Relaxed crystal structures

CdNi2O3 (P-3m1), relaxed in r2SCAN+U:
{"group": "P-3m1", "cell": {"a": 3.072, "c": 7.607}, "sites": [["Cd", "1a", 0, 0, 0], ["Ni", "2d", "1/3", "2/3", 0.6538], ["O", "2d", "1/3", "2/3", 0.196], ["O", "1b", 0, 0, 0.5]]}

CdNi2O3 (P-3m1), relaxed in r2SCAN+U:
{"group": "P-3m1", "cell": {"a": 3.073, "c": 15.193}, "sites": [["Cd", "2d", "1/3", "2/3", 0.0963], ["Ni", "2c", 0, 0, 0.2697], ["Ni", "2d", "1/3", "2/3", 0.5767], ["O", "1a", 0, 0, 0], ["O", "2d", "1/3", "2/3", 0.8054], ["O", "2d", "1/3", "2/3", 0.3467], ["O", "1b", 0, 0, 0.5]]}

ZnNi2O3 (P-3m1), relaxed in r2SCAN+U:
{"group": "P-3m1", "cell": {"a": 2.981, "c": 7.286}, "sites": [["Zn", "1a", 0, 0, 0], ["Ni", "2d", "1/3", "2/3", 0.6647], ["O", "2d", "1/3", "2/3", 0.1703], ["O", "1b", 0, 0, 0.5]]}

Ni3In2O6 (C2/m), relaxed in r2SCAN+U:
{"group": "C2/m", "cell": {"a": 5.383, "b": 9.375, "c": 5.168, "beta": 108.95}, "sites": [["Ni", "2a", 0, 0, 0], ["In", "4g", 0, 0.3405, 0], ["Ni", "4h", 0, 0.1652, 0.5], ["O", "4i", 0.2244, 0, 0.7622], ["O", "8j", 0.2346, 0.177, 0.2486]]}

Cd2Ni3O5 (R-3m), relaxed in r2SCAN+U:
{"group": "R-3m", "cell": {"a": 3.097, "c": 38.323}, "sites": [["Cd", "6c", 0, 0, 0.2954], ["Ni", "6c", 0, 0, 0.1062], ["Ni", "3b", 0, 0, 0.5], ["O", "3a", 0, 0, 0], ["O", "6c", 0, 0, 0.1968], ["O", "6c", 0, 0, 0.4099]]}

CdNi2O3 (P-3m1), relaxed in r2SCAN+U:
{"group": "P-3m1", "cell": {"a": 3.073, "c": 22.78}, "sites": [["Cd", "1a", 0, 0, 0], ["Cd", "2d", "1/3", "2/3", 0.8715], ["Ni", "2d", "1/3", "2/3", 0.2442], ["Ni", "2c", 0, 0, 0.3466], ["Ni", "2d", "1/3", "2/3", 0.5511], ["O", "2d", "1/3", "2/3", 0.0644], ["O", "2c", 0, 0, 0.1941], ["O", "2d", "1/3", "2/3", 0.7045], ["O", "2d", "1/3", "2/3", 0.3977], ["O", "1b", 0, 0, 0.5]]}

CdNi2O3 (P21/m), relaxed in r2SCAN+U:
{"group": "P2_1/m", "cell": {"a": 5.385, "b": 3.072, "c": 7.542, "beta": 90.28}, "sites": [["Cd", "2e", 0.0844, 0.25, 0.1715], ["Ni", "2e", 0.7448, 0.25, 0.5011], ["Ni", "2e", 0.42, 0.25, 0.827], ["O", "2e", 0.7191, 0.25, 0.0119], ["O", "2e", 0.4311, 0.25, 0.3415], ["O", "2e", 0.1034, 0.25, 0.6478]]}
